Relaxed point defects in Mg3ZnTe4 (P-43m)

Each is one defect in a periodic cell, named by the atoms that it adds and removes. Nearby atoms may have rearranged, and its site needn't be the most stable one. Unless it was free, the lattice is the bulk crystal's, which may come from another functional.

One interstitial Pd atom (Mg24PdTe32Zn8), relaxed in r2SCAN+rVV10 with the lattice free:
65
Lattice="12.7051 0.0176 0.0176 0.0176 12.7275 -0.0097 12.7404 12.7354 12.7354" pbc="T T T"
Zn 6.326 0.021 0.019
Mg 9.54 3.187 0.023
Zn 6.352 6.393 0.016
Mg 3.164 9.521 0.003
Pd 3.934 0.59 0.588
Te 1.512 1.515 1.512
Te 7.897 1.547 1.544
Te 4.82 4.84 1.53
Te 11.167 11.188 1.538
Te 11.194 4.814 1.559
Te 7.921 7.903 1.555
Te 14.228 7.903 1.551
Te 4.84 11.017 1.626
Mg 6.33 3.169 3.166
Mg 12.757 3.226 3.223
Mg 3.198 6.383 3.17
Mg 9.55 6.351 3.193
Mg 12.707 9.556 3.188
Mg 3.216 12.699 3.187
Mg 9.558 12.754 3.175
Mg 6.473 9.514 3.287
Te 7.888 4.813 4.81
Te 11.18 7.907 4.832
Te 17.541 7.92 4.849
Te 14.244 11.197 4.826
Te 11.211 14.289 4.802
Te 17.542 14.278 4.845
Te 14.291 4.855 4.852
Te 7.955 11.226 4.864
Mg 9.567 15.924 6.338
Zn 6.372 6.362 6.36
Zn 12.725 6.382 6.379
Mg 9.567 9.55 6.392
Mg 15.892 9.568 6.367
Zn 12.712 12.736 6.362
Zn 19.075 12.764 6.398
Mg 15.92 15.918 6.388
Te 14.266 7.919 7.916
Te 20.611 7.927 7.924
Te 11.191 11.2 7.927
Te 17.536 11.201 7.908
Te 7.939 14.285 7.89
Te 14.246 14.281 7.891
Te 11.197 17.563 7.894
Te 17.559 17.58 7.907
Mg 15.886 12.751 9.526
Mg 12.725 15.918 9.544
Mg 19.196 16.035 9.519
Mg 9.584 19.123 9.538
Mg 12.74 9.563 9.56
Mg 19.061 9.563 9.56
Mg 22.235 12.747 9.575
Mg 15.91 19.098 9.556
Te 17.563 14.374 11.022
Te 14.287 11.201 11.198
Te 20.577 11.216 11.213
Te 23.89 14.286 11.193
Te 14.262 17.557 11.185
Te 20.678 17.612 11.231
Te 17.554 20.638 11.188
Te 23.914 20.675 11.205
Zn 25.409 12.733 12.73
Mg 15.938 15.935 12.704
Zn 25.435 19.11 12.741
Mg 22.253 22.305 12.734
